Relaxed point defects in SrIn2Se4 (Pnma)

Each is one defect in a periodic cell, named by the atoms that it adds and removes. Nearby atoms may have rearranged, and its site needn't be the most stable one. Unless it was free, the lattice is the bulk crystal's, which may come from another functional.

In in place of one Se atom (In25Se47Sr12, charge -3), relaxed in r2SCAN+rVV10:
84
Lattice="0 -12.1785 0 -12.2341 0 0 0 0 -14.3954" pbc="T T T"
Se -4.612 -11.163 -13.979
Se -4.594 -7.13 -13.97
Se -4.587 -3.025 -13.969
Se -1.158 -11.168 -13.32
Se -1.168 -7.109 -13.305
Se -1.161 -3.046 -13.305
In -7.145 -11.165 -13.016
In -7.126 -7.147 -13.017
In -7.118 -3.013 -13.015
In -11.486 -9.129 -12.864
In -11.477 -1.021 -12.86
In -11.505 -5.076 -12.811
Se -9.772 -11.166 -12.116
Se -9.748 -7.075 -12.105
Se -9.737 -3.075 -12.101
Sr -3.259 -5.078 -11.975
Sr -3.235 -9.154 -11.935
Sr -3.228 -1.005 -11.939
Se -6.57 -1.038 -11.367
Se -6.599 -9.12 -11.346
Se -6.486 -5.08 -11.286
Se -0.315 -9.086 -10.35
Se -0.393 -5.081 -10.312
Se -0.301 -1.073 -10.347
Sr -9.397 -9.067 -9.708
Sr -9.388 -1.085 -9.702
Se -3.312 -11.177 -9.562
Sr -9.306 -5.079 -9.607
Se -3.6 -7.089 -9.537
Se -3.605 -3.066 -9.529
In -7.136 -11.154 -8.734
In -5.446 -5.083 -8.725
In -0.849 -11.171 -8.645
In -5.206 -9.132 -8.593
In -1.021 -7.115 -8.586
In -1.026 -3.047 -8.588
In -5.223 -1.027 -8.61
Se -7.306 -7.046 -8.246
Se -7.305 -3.106 -8.247
Se -10.575 -11.168 -7.627
Se -10.725 -7.086 -7.635
Se -10.73 -3.07 -7.635
Se -1.447 -9.147 -6.739
Se -1.521 -5.08 -6.747
Se -1.451 -1.008 -6.742
Se -5 -5.076 -6.092
Se -4.836 -8.941 -5.933
Se -4.848 -1.204 -5.945
In -6.905 -11.164 -5.835
In -11.18 -9.113 -5.761
In -11.212 -5.079 -5.768
In -11.184 -1.044 -5.763
In -6.865 -7.118 -5.626
In -6.868 -3.032 -5.63
Sr -2.964 -11.165 -4.807
Se -8.635 -5.075 -4.806
Se -8.684 -1.129 -4.753
Se -8.685 -9.021 -4.745
Sr -2.852 -7.063 -4.733
Sr -2.857 -3.089 -4.742
Se -11.868 -11.167 -4.077
Se -11.891 -7.081 -4.045
Se -11.893 -3.075 -4.049
Se -5.752 -11.169 -3.178
Se -5.736 -7.061 -3.073
Se -5.723 -3.093 -3.079
Sr -9.031 -11.169 -2.49
Sr -9.066 -7.08 -2.385
Sr -9.062 -3.071 -2.395
Se -2.53 -9.138 -2.334
Se -2.527 -5.073 -2.287
Se -2.529 -1.007 -2.334
In -0.804 -11.165 -1.567
In -5.173 -9.166 -1.466
In -0.798 -7.103 -1.539
In -0.798 -3.044 -1.543
In -5.173 -0.995 -1.461
In -5.143 -5.08 -1.359
Se -11.142 -9.133 -1.095
Se -11.145 -5.077 -1.054
Se -11.141 -1.021 -1.091
Se -7.696 -9.155 -0.532
Se -7.694 -1.011 -0.529
Se -7.66 -5.074 -0.402

In in place of one Se atom (In25Se47Sr12, charge +2, atomic moments summing to 0.6 μB), loosely relaxed in r2SCAN+rVV10:
84
Lattice="0 -12.1785 0 -12.2341 0 0 0 0 -14.3954" pbc="T T T"
Se -4.597 -11.168 -13.935
Se -4.614 -7.118 -13.918
Se -4.611 -3.038 -13.922
Se -1.137 -11.169 -13.337
Se -1.129 -7.121 -13.333
Se -1.131 -3.03 -13.335
In -7.091 -11.171 -12.959
In -11.478 -9.157 -12.917
In -7.119 -7.129 -12.937
In -11.5 -5.081 -12.888
In -7.116 -3.025 -12.944
In -11.482 -1.004 -12.921
Se -9.743 -11.173 -12.104
Se -9.744 -7.081 -12.126
Sr -3.16 -5.077 -12.06
Se -9.741 -3.086 -12.136
Sr -3.193 -9.146 -12.019
Sr -3.197 -1.012 -12.018
Se -6.477 -5.077 -11.23
Se -6.598 -9.183 -11.129
Se -6.591 -0.983 -11.142
Se -0.418 -9.144 -10.362
Se -0.422 -1.011 -10.359
Se -0.326 -5.079 -10.33
Sr -9.548 -9.018 -9.781
Sr -9.554 -1.15 -9.798
Se -3.518 -7.031 -9.598
Sr -9.293 -5.078 -9.63
Se -3.513 -3.131 -9.593
Se -3.684 -11.171 -9.536
In -5.149 -8.912 -8.803
In -5.371 -5.08 -8.773
In -5.136 -1.247 -8.797
In -1.005 -11.167 -8.674
In -0.923 -7.094 -8.602
In -0.917 -3.06 -8.598
Se -7.277 -7.209 -8.268
Se -7.283 -2.917 -8.269
In -7.533 -11.209 -8.051
Se -10.41 -11.174 -7.678
Se -10.667 -7.092 -7.607
Se -10.666 -3.067 -7.601
Se -1.421 -9.189 -6.823
Se -1.518 -5.08 -6.787
Se -1.419 -0.968 -6.821
Se -4.986 -9.13 -6.179
Se -5.04 -5.07 -6.162
Se -4.977 -1.016 -6.172
In -11.168 -9.119 -5.758
In -11.165 -1.039 -5.75
In -11.252 -5.082 -5.738
In -6.925 -7.096 -5.625
In -6.919 -3.041 -5.627
In -6.857 -11.152 -5.323
Sr -2.879 -11.163 -4.823
Sr -2.912 -7.105 -4.814
Se -8.64 -5.071 -4.829
Sr -2.902 -3.044 -4.816
Se -8.638 -9.081 -4.728
Se -8.631 -1.059 -4.724
Se -11.825 -11.164 -4.118
Se -11.896 -7.111 -4.084
Se -11.894 -3.047 -4.083
Se -5.722 -7.113 -3.131
Se -5.718 -3.043 -3.135
Se -5.633 -11.165 -3.05
Se -2.527 -9.127 -2.359
Sr -9.048 -7.084 -2.35
Sr -9.039 -3.067 -2.353
Se -2.526 -1.013 -2.362
Sr -9.07 -11.163 -2.325
Se -2.559 -5.073 -2.341
In -0.804 -11.16 -1.584
In -0.813 -7.095 -1.579
In -0.812 -3.045 -1.579
In -5.112 -9.092 -1.37
In -5.161 -5.08 -1.426
In -5.11 -1.069 -1.375
Se -11.138 -9.137 -1.13
Se -11.155 -5.076 -1.114
Se -11.139 -1.014 -1.133
Se -7.628 -9.139 -0.384
Se -7.632 -5.081 -0.382
Se -7.626 -1.018 -0.393

In in place of one Se atom (In25Se47Sr12, charge +4, atomic moments summing to 0.6 μB), loosely relaxed in r2SCAN+rVV10:
84
Lattice="0 -12.1785 0 -12.2341 0 0 0 0 -14.3954" pbc="T T T"
Se -4.603 -11.166 -14.012
Se -4.602 -7.092 -14.011
Se -4.603 -3.063 -14.011
Se -1.121 -11.165 -13.266
Se -1.114 -7.141 -13.24
Se -1.114 -3.012 -13.239
In -7.114 -11.166 -13.034
In -7.104 -7.089 -13.002
In -7.104 -3.071 -13.008
In -11.451 -9.155 -12.868
In -11.453 -0.998 -12.867
In -11.46 -5.078 -12.84
Se -9.698 -11.169 -12.096
Se -9.722 -7.099 -12.117
Se -9.718 -3.058 -12.119
Sr -3.228 -9.131 -12.044
Sr -3.198 -5.077 -12.045
Sr -3.228 -1.022 -12.045
Se -6.483 -9.141 -11.282
Se -6.498 -5.08 -11.286
Se -6.479 -1.02 -11.287
Se -0.312 -5.075 -10.307
Se -0.266 -9.21 -10.231
Se -0.257 -0.94 -10.227
Sr -9.281 -9.046 -9.781
Sr -9.272 -1.109 -9.785
Sr -9.339 -5.075 -9.664
Se -3.814 -11.166 -9.615
Se -3.541 -7.078 -9.6
Se -3.538 -3.073 -9.602
In -5.331 -8.936 -8.857
In -5.331 -1.213 -8.859
In -1.326 -11.163 -8.759
In -5.318 -5.075 -8.804
In -0.958 -7.106 -8.64
In -0.956 -3.042 -8.642
Se -7.255 -7.066 -8.307
Se -7.252 -3.086 -8.302
Se -7.586 -11.169 -8.203
Se -10.686 -7.201 -7.599
Se -10.684 -2.941 -7.591
Se -1.539 -9.215 -6.825
Se -1.465 -5.074 -6.801
Se -1.55 -0.932 -6.828
In -9.635 -11.179 -6.519
Se -4.982 -9.123 -6.238
Se -4.95 -5.082 -6.171
Se -4.969 -1.04 -6.24
In -11.167 -5.073 -5.888
In -6.867 -7.058 -5.686
In -6.858 -3.105 -5.68
In -6.559 -11.181 -5.595
In -11.481 -8.889 -5.584
In -11.497 -1.253 -5.588
Se -8.65 -9.179 -4.881
Se -8.639 -5.078 -4.861
Se -8.618 -0.975 -4.87
Sr -2.909 -11.163 -4.75
Sr -2.927 -7.084 -4.78
Sr -2.918 -3.071 -4.779
Se -11.808 -11.163 -4.116
Se -11.922 -6.955 -4.001
Se -11.913 -3.187 -3.996
Se -5.803 -7.136 -3.179
Se -5.786 -3.016 -3.178
Se -5.728 -11.163 -3.102
Se -2.522 -9.127 -2.358
Sr -9.077 -7.094 -2.374
Sr -9.07 -3.058 -2.371
Se -2.519 -1.017 -2.357
Sr -9.013 -11.163 -2.344
Se -2.578 -5.075 -2.316
In -0.83 -11.164 -1.499
In -0.859 -7.11 -1.467
In -5.181 -5.077 -1.467
In -0.858 -3.037 -1.464
In -5.125 -9.103 -1.401
In -5.122 -1.048 -1.404
Se -11.166 -9.148 -1.123
Se -11.186 -5.076 -1.066
Se -11.165 -0.999 -1.122
Se -7.646 -9.121 -0.426
Se -7.668 -5.08 -0.449
Se -7.644 -1.033 -0.428

In in place of one Se atom (In25Se47Sr12, charge -2, atomic moments summing to 0.6 μB), loosely relaxed in r2SCAN+rVV10:
84
Lattice="0 -12.1785 0 -12.2341 0 0 0 0 -14.3954" pbc="T T T"
Se -4.616 -11.159 -13.98
Se -4.592 -7.125 -13.981
Se -4.592 -3.016 -13.967
Se -1.155 -11.167 -13.321
Se -1.16 -7.108 -13.304
Se -1.162 -3.034 -13.303
In -7.134 -11.168 -13.009
In -7.118 -7.131 -13.012
In -7.12 -3.004 -13.012
In -11.48 -9.136 -12.864
In -11.483 -1.014 -12.859
In -11.505 -5.077 -12.823
Se -9.756 -11.166 -12.092
Se -9.751 -7.08 -12.096
Se -9.747 -3.074 -12.1
Sr -3.213 -9.143 -11.968
Sr -3.253 -5.065 -12.003
Sr -3.246 -0.988 -11.942
Se -6.581 -9.097 -11.325
Se -6.482 -5.067 -11.284
Se -6.59 -1.03 -11.34
Se -0.313 -9.095 -10.34
Se -0.394 -5.076 -10.318
Se -0.335 -1.047 -10.336
Sr -9.374 -9.059 -9.698
Sr -9.393 -1.103 -9.703
Se -3.399 -11.121 -9.572
Se -3.582 -7.068 -9.559
Sr -9.306 -5.083 -9.621
Se -3.598 -3.054 -9.537
In -5.206 -9.027 -8.679
In -5.425 -5.062 -8.737
In -7.053 -11.164 -8.583
In -0.872 -11.157 -8.641
In -0.982 -7.107 -8.588
In -1.009 -3.046 -8.588
In -5.237 -1.098 -8.594
Se -7.273 -7.069 -8.269
Se -7.312 -3.124 -8.236
Se -10.526 -11.173 -7.645
Se -10.697 -7.085 -7.626
Se -10.725 -3.068 -7.632
Se -1.425 -9.157 -6.762
Se -1.517 -5.086 -6.754
Se -1.444 -0.988 -6.769
Se -5.003 -5.088 -6.103
Se -4.873 -8.98 -6.03
Se -4.861 -1.214 -5.937
In -11.163 -9.118 -5.755
In -11.219 -5.078 -5.753
In -11.179 -1.037 -5.765
In -6.951 -11.203 -5.734
In -6.874 -7.125 -5.632
In -6.876 -3.052 -5.613
Sr -2.968 -11.173 -4.821
Sr -2.876 -7.087 -4.763
Se -8.634 -5.087 -4.805
Se -8.676 -9.032 -4.733
Sr -2.859 -3.093 -4.748
Se -8.688 -1.14 -4.729
Se -11.863 -11.167 -4.088
Se -11.903 -7.09 -4.053
Se -11.901 -3.066 -4.056
Se -5.748 -11.167 -3.172
Se -5.734 -7.079 -3.095
Se -5.728 -3.097 -3.08
Sr -9.044 -11.171 -2.461
Sr -9.072 -7.088 -2.371
Sr -9.069 -3.076 -2.376
Se -2.538 -9.144 -2.349
Se -2.532 -5.082 -2.302
Se -2.533 -1.005 -2.341
In -0.811 -11.165 -1.57
In -5.174 -9.159 -1.46
In -0.808 -7.111 -1.545
In -0.811 -3.043 -1.544
In -5.171 -1.003 -1.46
In -5.145 -5.083 -1.375
Se -11.146 -9.141 -1.095
Se -11.154 -5.077 -1.065
Se -11.15 -1.015 -1.089
Se -7.689 -9.158 -0.5
Se -7.69 -1.008 -0.518
Se -7.657 -5.078 -0.401

In in place of one Sr atom (In25Se48Sr11, charge +1), relaxed in r2SCAN+rVV10:
84
Lattice="0 -12.1785 0 -12.2341 0 0 0 0 -14.3954" pbc="T T T"
Se -4.586 -7.094 -13.983
Se -4.585 -3.054 -13.983
Se -4.594 -11.163 -13.935
Se -1.11 -11.164 -13.341
Se -1.107 -7.094 -13.282
Se -1.108 -3.054 -13.284
In -7.113 -11.163 -12.99
In -7.09 -7.084 -12.98
In -7.089 -3.064 -12.98
In -11.428 -9.145 -12.897
In -11.433 -5.074 -12.877
In -11.429 -1.004 -12.896
Se -9.703 -7.096 -12.058
Se -9.7 -3.055 -12.057
Se -9.701 -11.167 -12.042
Sr -3.185 -9.123 -12.014
Sr -3.211 -5.074 -12.009
Sr -3.187 -1.026 -12.015
Se -6.474 -9.131 -11.262
Se -6.47 -1.019 -11.264
Se -6.511 -5.076 -11.227
Se -0.348 -9.078 -10.378
Se -0.35 -1.075 -10.377
Se -0.38 -5.079 -10.32
Sr -9.299 -9.117 -9.623
Sr -9.367 -5.073 -9.596
Sr -9.298 -1.033 -9.623
Se -3.612 -7.117 -9.543
Se -3.611 -3.034 -9.542
Se -3.553 -11.166 -9.411
In -0.638 -11.166 -8.81
In -5.43 -9.075 -8.779
In -5.429 -1.078 -8.778
In -5.338 -5.075 -8.732
In -1.022 -7.075 -8.626
In -1.019 -3.081 -8.63
Se -7.212 -11.165 -8.256
Se -7.27 -7.085 -8.205
Se -7.271 -3.064 -8.204
Se -10.55 -11.165 -7.596
Se -10.765 -7.132 -7.595
Se -10.764 -3.018 -7.595
Se -1.446 -9.204 -6.796
Se -1.615 -5.076 -6.771
Se -1.441 -0.944 -6.8
In -3.241 -11.166 -6.66
Se -4.947 -9.21 -6.134
Se -5.02 -5.077 -6.096
Se -4.952 -0.941 -6.132
In -11.366 -5.075 -5.77
In -11.181 -9.15 -5.697
In -11.18 -0.999 -5.695
In -6.917 -11.162 -5.585
In -7.009 -6.984 -5.564
In -7.009 -3.162 -5.563
Se -8.592 -9.096 -4.821
Sr -2.91 -7.199 -4.765
Se -8.755 -5.072 -4.791
Sr -2.908 -2.95 -4.77
Se -8.592 -1.046 -4.82
Se -11.904 -7.11 -4.07
Se -11.901 -3.036 -4.067
Se -11.674 -11.162 -4.021
Se -5.749 -3.025 -3.153
Se -5.842 -11.162 -3.084
Se -5.755 -7.119 -3.149
Se -2.542 -5.071 -2.382
Se -2.531 -1.008 -2.356
Sr -8.987 -11.161 -2.327
Se -2.531 -9.13 -2.348
Sr -9.081 -7.108 -2.336
Sr -9.081 -3.035 -2.335
In -0.868 -11.161 -1.641
In -0.863 -7.132 -1.528
In -5.115 -5.075 -1.452
In -0.866 -3.007 -1.529
In -5.104 -9.159 -1.428
In -5.101 -0.991 -1.428
Se -11.137 -9.139 -1.11
Se -11.167 -5.073 -1.108
Se -11.136 -1.003 -1.11
Se -7.623 -9.107 -0.389
Se -7.627 -5.073 -0.434
Se -7.62 -1.038 -0.39

In in place of one Sr atom (In49Se96Sr23, charge -1), relaxed in r2SCAN+rVV10:
168
Lattice="-12.2341 -12.1785 0 12.2341 -12.1785 0 0 -12.1785 14.3954" pbc="T T T"
Se -4.582 -19.283 0.427
Se -4.59 -15.226 0.428
Se 7.652 -15.225 0.427
Se -4.589 -11.164 0.426
Se 7.647 -11.164 0.426
Se -4.589 -7.103 0.427
Se -1.116 -23.343 1.065
Se -1.109 -19.273 1.105
Se -1.121 -15.231 1.079
Se -1.123 -11.164 1.076
Se -1.121 -7.099 1.079
Se -1.109 -3.057 1.107
In 5.13 -19.276 1.417
In -7.104 -15.232 1.418
In 5.135 -15.222 1.411
In -7.105 -11.165 1.414
In 5.134 -11.165 1.412
In 5.136 -7.108 1.411
In 0.781 -21.321 1.552
In 0.786 -17.252 1.56
In -11.453 -13.188 1.552
In 0.782 -13.194 1.556
In 0.782 -9.136 1.558
In 0.785 -5.078 1.562
Se 2.527 -19.286 2.348
Se -9.708 -15.222 2.35
Se 2.528 -15.224 2.346
Se 2.532 -11.165 2.343
Se 2.529 -7.107 2.347
Se 2.528 -23.344 2.354
Sr -3.192 -21.311 2.399
Sr -3.203 -17.254 2.407
Sr 9.032 -17.254 2.407
Sr -3.199 -13.195 2.404
Sr 9.042 -13.197 2.399
Sr -3.199 -9.134 2.404
Se -6.491 -17.26 3.126
Se 5.744 -17.248 3.125
Se -6.493 -13.195 3.124
Se 5.749 -13.194 3.128
Se -6.493 -9.135 3.123
Se 5.749 -9.137 3.128
Se -0.368 -25.372 4.073
Se -0.368 -21.314 4.073
Se -0.373 -17.241 4.079
Se -0.361 -13.189 4.055
Se -0.361 -9.141 4.056
Se -0.375 -5.089 4.081
Sr 2.914 -25.377 4.794
Se -3.588 -23.343 4.842
Sr 2.913 -21.31 4.793
Se -3.59 -19.282 4.846
Se 8.633 -19.286 4.843
Sr -9.324 -17.261 4.789
Sr 2.912 -17.247 4.787
Se -3.6 -15.222 4.843
Se 8.644 -15.226 4.846
Sr 2.918 -13.193 4.791
Se -3.606 -11.165 4.841
Sr 2.918 -9.137 4.792
In -5.331 -21.314 5.638
In 6.885 -21.31 5.638
In 6.902 -17.258 5.644
In -5.332 -17.249 5.644
In -5.349 -13.199 5.638
In 6.903 -13.193 5.639
In -0.991 -27.411 5.786
In -0.985 -23.343 5.783
In -0.99 -19.274 5.786
In -0.975 -15.209 5.791
In -1.004 -11.166 5.779
In -0.978 -7.122 5.793
Se 4.99 -23.342 6.111
Se -7.227 -19.285 6.106
Se 4.979 -19.265 6.088
Se -7.255 -15.242 6.088
Se 5.007 -15.222 6.106
Se 5.001 -11.164 6.113
Se 1.523 -27.409 6.771
Se 1.527 -23.343 6.77
Se -10.687 -19.287 6.778
Se 1.523 -19.277 6.771
Se 1.548 -15.223 6.778
Se 1.521 -11.166 6.756
Se -1.526 -25.375 7.626
Se -1.526 -21.31 7.625
Se 10.703 -17.263 7.632
Se -1.53 -17.244 7.631
Se -1.54 -13.205 7.576
Se -1.541 -9.127 7.578
Se -4.995 -25.372 8.275
Se -4.995 -21.315 8.276
Se 7.215 -21.29 8.271
Se 7.236 -17.26 8.283
Se -4.998 -17.247 8.283
Se -5.019 -13.216 8.271
In 0.984 -29.444 8.616
In 0.992 -25.375 8.614
In 0.992 -21.311 8.613
In 0.984 -17.244 8.616
In 0.959 -13.186 8.609
In 0.959 -9.148 8.608
In -6.901 -19.282 8.748
In 5.329 -19.296 8.73
In -6.903 -15.21 8.73
In 5.332 -15.226 8.748
In -6.906 -23.344 8.753
In 5.375 -23.341 8.757
Se 3.589 -25.366 9.549
Se -8.639 -21.308 9.533
Se 3.589 -21.32 9.549
Se 3.595 -17.26 9.544
Se -8.639 -17.246 9.544
Se 3.596 -13.202 9.534
Sr -2.92 -27.412 9.598
Sr -2.918 -23.343 9.596
Sr 9.32 -19.352 9.608
Sr -2.92 -19.272 9.598
Sr -2.914 -15.152 9.608
In -2.947 -11.16 9.596
Se 0.366 -31.474 10.326
Se 0.367 -27.405 10.324
Se 0.356 -23.343 10.323
Se 0.367 -19.282 10.325
Se 0.366 -15.214 10.327
Se 0.483 -11.167 10.347
Se -5.745 -27.406 11.266
Se 6.485 -27.398 11.264
Se -5.735 -23.343 11.266
Se 6.389 -23.343 11.31
Se -5.745 -19.279 11.266
Se 6.484 -19.286 11.264
Se -2.528 -29.438 12.038
Sr 3.201 -27.401 11.987
Se -2.527 -25.374 12.041
Sr -9.003 -23.343 11.994
Sr 3.186 -23.343 12.002
Se -2.527 -21.311 12.041
Sr -9.037 -19.283 11.983
Sr 3.201 -19.284 11.988
Se -2.528 -17.245 12.038
Sr 3.197 -15.224 11.984
Se 9.726 -21.3 12.076
Se -2.507 -13.207 12.078
In -0.788 -27.41 12.836
In -0.786 -23.342 12.837
In 11.445 -23.342 12.795
In -0.79 -19.274 12.836
In -0.791 -31.47 12.857
In -0.792 -15.215 12.86
In -5.126 -29.438 12.975
In -5.127 -25.376 12.978
In 7.119 -25.37 12.964
In -5.127 -21.309 12.978
In 7.117 -21.315 12.964
In -5.126 -17.247 12.975
Se 1.128 -33.491 13.312
Se 1.116 -29.435 13.314
Se 1.115 -25.379 13.314
Se 1.114 -21.306 13.315
Se 1.115 -17.25 13.316
Se 1.127 -13.195 13.312
Se 4.591 -29.433 13.963
Se -7.64 -25.379 13.97
Se 4.598 -25.381 13.975
Se -7.64 -21.308 13.969
Se 4.598 -21.306 13.975
Se 4.591 -17.253 13.964
